Relaxed crystal structures

ErP5O14 (Pnma), relaxed in r2SCAN:
{"group": "Pnma", "cell": {"a": 8.697, "b": 12.672, "c": 8.929}, "sites": [["Er", "4c", 0.0195, 0.25, 0.0564], ["P", "4c", 0.4277, 0.25, 0.0075], ["P", "8d", 0.0088, 0.5818, 0.2975], ["P", "8d", 0.243, 0.5697, 0.7737], ["O", "4c", 0.271, 0.25, 0.9421], ["O", "4c", 0.4595, 0.25, 0.1693], ["O", "8d", 0.0057, 0.6358, 0.1525], ["O", "8d", 0.0257, 0.1529, 0.5637], ["O", "8d", 0.1122, 0.5078, 0.6799], ["O", "8d", 0.1559, 0.1193, 0.1607], ["O", "8d", 0.1656, 0.5295, 0.344], ["O", "8d", 0.1731, 0.6294, 0.898]]}

LaP5O14 (P21/c), relaxed in r2SCAN:
{"group": "P2_1/c", "cell": {"a": 8.829, "b": 9.158, "c": 13.164, "beta": 90.67}, "sites": [["La", "4e", 0.2233, 0.6896, 0.0016], ["P", "4e", 0.1873, 0.2516, -0.0004], ["P", "4e", 0.2527, 0.0482, 0.1639], ["P", "4e", 0.2766, 0.0521, 0.8376], ["P", "4e", -0.0101, -0.0081, 0.2929], ["P", "4e", 0.4919, 0.9975, 0.3225], ["O", "4e", 0.035, 0.1845, -0.008], ["O", "4e", 0.2111, 0.411, -0.002], ["O", "4e", 0.2822, 0.9123, 0.1087], ["O", "4e", 0.2697, 0.9066, 0.8832], ["O", "4e", 0.2746, 0.1915, 0.1006], ["O", "4e", 0.297, 0.1821, 0.9138], ["O", "4e", 0.0882, 0.0666, 0.2043], ["O", "4e", 0.3606, 0.0793, 0.2562], ["O", "4e", 0.1328, 0.099, 0.774], ["O", "4e", 0.4144, 0.0818, 0.767], ["O", "4e", 0.9134, 0.1124, 0.3461], ["O", "4e", 0.0824, 0.8814, 0.3467], ["O", "4e", 0.4234, 0.8792, 0.3828], ["O", "4e", 0.5828, 0.1141, 0.3706]]}

EuP5O14 (P21/c), relaxed in r2SCAN:
{"group": "P2_1/c", "cell": {"a": 8.758, "b": 8.965, "c": 12.973, "beta": 90.62}, "sites": [["Eu", "4e", 0.2214, 0.6894, 0.0016], ["P", "4e", 0.1843, 0.2549, -0.0002], ["P", "4e", 0.2518, 0.0468, 0.165], ["P", "4e", 0.276, 0.0518, 0.836], ["P", "4e", -0.0106, -0.0081, 0.2973], ["P", "4e", 0.4915, 0.9969, 0.3272], ["O", "4e", 0.0304, 0.1865, -0.0075], ["O", "4e", 0.2085, 0.4177, -0.0017], ["O", "4e", 0.2799, 0.9083, 0.1084], ["O", "4e", 0.267, 0.9036, 0.8827], ["O", "4e", 0.2736, 0.1936, 0.1014], ["O", "4e", 0.2951, 0.1847, 0.9131], ["O", "4e", 0.0864, 0.0673, 0.2067], ["O", "4e", 0.3596, 0.0792, 0.259], ["O", "4e", 0.1333, 0.1015, 0.77], ["O", "4e", 0.4154, 0.0828, 0.7649], ["O", "4e", 0.9116, 0.1156, 0.3505], ["O", "4e", 0.0839, 0.8798, 0.3517], ["O", "4e", 0.4219, 0.8764, 0.3884], ["O", "4e", 0.5839, 0.1155, 0.3759]]}

ScP5O14 (Pnma), relaxed in r2SCAN:
{"group": "Pnma", "cell": {"a": 8.554, "b": 12.32, "c": 9.072}, "sites": [["Sc", "4c", 0.0254, 0.25, 0.0448], ["P", "4c", 0.4215, 0.25, -0.0049], ["P", "8d", 0.0107, 0.5755, 0.2923], ["P", "8d", 0.2404, 0.582, 0.7725], ["O", "4c", 0.2619, 0.25, 0.9289], ["O", "4c", 0.4514, 0.25, 0.1538], ["O", "8d", 0.0081, 0.6285, 0.1475], ["O", "8d", 0.0232, 0.1513, 0.5745], ["O", "8d", 0.1122, 0.516, 0.679], ["O", "8d", 0.1535, 0.1324, 0.1628], ["O", "8d", 0.1678, 0.5205, 0.3418], ["O", "8d", 0.1664, 0.6403, 0.8963]]}

ScAs5O14 (P21), relaxed in r2SCAN:
{"group": "P2_1", "cell": {"a": 10.03, "b": 8.028, "c": 7.316, "beta": 105.76}, "sites": [["Sc", "2a", 0.1049, 0.2437, 0.2199], ["As", "2a", 0.6011, 0.2484, 0.234], ["As", "2a", 0.3923, 0.4852, 0.4029], ["As", "2a", 0.8738, 0.4745, 0.3924], ["As", "2a", 0.3111, 0.0645, 0.9918], ["As", "2a", 0.7836, 0.0715, 0.9987], ["O", "2a", 0.2035, 0.0458, 0.1219], ["O", "2a", 0.9044, 0.2134, 0.0531], ["O", "2a", 0.1664, 0.3774, 0.0126], ["O", "2a", 0.0127, 0.4404, 0.3202], ["O", "2a", 0.2912, 0.3299, 0.4199], ["O", "2a", 0.0832, 0.0604, 0.3981], ["O", "2a", 0.6696, 0.0687, 0.1387], ["O", "2a", 0.4289, 0.218, 0.0702], ["O", "2a", 0.6211, 0.374, 0.0309], ["O", "2a", 0.5417, 0.4302, 0.346], ["O", "2a", 0.7741, 0.2955, 0.3859], ["O", "2a", 0.547, 0.1054, 0.4001], ["O", "2a", 0.2336, 0.1215, 0.7577], ["O", "2a", 0.6828, 0.1308, 0.7696]]}

ScSb5O14 (P-1), relaxed in r2SCAN:
{"group": "P-1", "cell": {"a": 9.109, "b": 4.806, "c": 5.512, "alpha": 88.96, "beta": 91.36, "gamma": 74.31}, "sites": [["Sc", "1a", 0, 0, 0], ["Sb", "1g", 0, 0.5, 0.5], ["Sb", "2i", 0.3068, 0.859, 0.6983], ["Sb", "2i", 0.3053, 0.3427, 0.1927], ["O", "2i", 0.0813, 0.3115, 0.1988], ["O", "2i", 0.0853, 0.1296, 0.6844], ["O", "2i", 0.2085, 0.584, 0.4963], ["O", "2i", 0.2173, 0.7098, 0.9917], ["O", "2i", 0.3541, 0.1526, 0.8929], ["O", "2i", 0.3554, -0.0052, 0.3917], ["O", "2i", 0.5014, 0.5779, 0.7476]]}

ScSb5O14 (P21), relaxed in r2SCAN:
{"group": "P2_1", "cell": {"a": 17.568, "b": 4.801, "c": 5.51, "beta": 91.73}, "sites": [["Sc", "2a", 0.0745, -0.0106, 0.0934], ["Sb", "2a", 0.0756, 0.4906, 0.5972], ["Sb", "2a", 0.2283, 0.0111, 0.7941], ["Sb", "2a", 0.2278, 0.4951, 0.289], ["Sb", "2a", 0.4217, 0.4907, 0.4002], ["Sb", "2a", 0.422, 0.0111, 0.8996], ["O", "2a", 0.0351, 0.6571, 0.8859], ["O", "2a", 0.027, 0.7998, 0.4046], ["O", "2a", 0.1158, 0.3461, 0.2931], ["O", "2a", 0.1178, 0.1686, 0.7822], ["O", "2a", 0.1786, 0.6895, 0.5889], ["O", "2a", 0.1841, 0.8169, 0.0885], ["O", "2a", 0.2528, 0.3313, 0.9878], ["O", "2a", 0.2519, 0.175, 0.4892], ["O", "2a", 0.3253, 0.8307, 0.8422], ["O", "2a", 0.3248, 0.672, 0.3473], ["O", "2a", 0.3969, 0.1682, 0.2041], ["O", "2a", 0.3972, 0.3343, 0.705], ["O", "2a", 0.4669, 0.8298, 0.5979], ["O", "2a", 0.4666, 0.6723, 0.0981]]}

YSb5O14 (P21), relaxed in r2SCAN:
{"group": "P2_1", "cell": {"a": 17.822, "b": 4.859, "c": 5.549, "beta": 92.47}, "sites": [["Y", "2a", 0.0782, -0.0216, 0.1035], ["Sb", "2a", 0.0793, 0.483, 0.5923], ["Sb", "2a", 0.2322, 0.0119, 0.7851], ["Sb", "2a", 0.2323, 0.4975, 0.2833], ["Sb", "2a", 0.4236, 0.4881, 0.3973], ["Sb", "2a", 0.4236, 0.0142, 0.8966], ["O", "2a", 0.0409, 0.6288, 0.8818], ["O", "2a", 0.0211, 0.7744, 0.4128], ["O", "2a", 0.1194, 0.3715, 0.2836], ["O", "2a", 0.1232, 0.1603, 0.762], ["O", "2a", 0.1816, 0.6956, 0.5779], ["O", "2a", 0.1935, 0.8137, 0.0784], ["O", "2a", 0.254, 0.3274, 0.9842], ["O", "2a", 0.254, 0.1786, 0.4822], ["O", "2a", 0.3286, 0.8356, 0.8331], ["O", "2a", 0.3284, 0.6695, 0.3428], ["O", "2a", 0.3985, 0.1715, 0.1973], ["O", "2a", 0.399, 0.3323, 0.6987], ["O", "2a", 0.4675, 0.8298, 0.5977], ["O", "2a", 0.4669, 0.6734, 0.0978]]}

TbP5O14 (P21/c), relaxed in r2SCAN:
{"group": "P2_1/c", "cell": {"a": 8.727, "b": 8.877, "c": 12.893, "beta": 90.63}, "sites": [["Tb", "4e", 0.2225, 0.6906, 0.0016], ["P", "4e", 0.1835, 0.2562, 0.0002], ["P", "4e", 0.2521, 0.046, 0.1657], ["P", "4e", 0.2748, 0.0515, 0.8355], ["P", "4e", -0.0098, -0.0068, 0.2993], ["P", "4e", 0.492, 0.9964, 0.3295], ["O", "4e", 0.0293, 0.187, -0.0062], ["O", "4e", 0.2085, 0.4205, -0.0007], ["O", "4e", 0.2781, 0.9053, 0.109], ["O", "4e", 0.2657, 0.9025, 0.8837], ["O", "4e", 0.2756, 0.1933, 0.1012], ["O", "4e", 0.2942, 0.1864, 0.9122], ["O", "4e", 0.0869, 0.0695, 0.2079], ["O", "4e", 0.3604, 0.0789, 0.2601], ["O", "4e", 0.1317, 0.1015, 0.769], ["O", "4e", 0.414, 0.0825, 0.7635], ["O", "4e", 0.9108, 0.1174, 0.3525], ["O", "4e", 0.086, 0.8808, 0.3539], ["O", "4e", 0.4212, 0.8744, 0.3903], ["O", "4e", 0.5845, 0.1162, 0.3789]]}
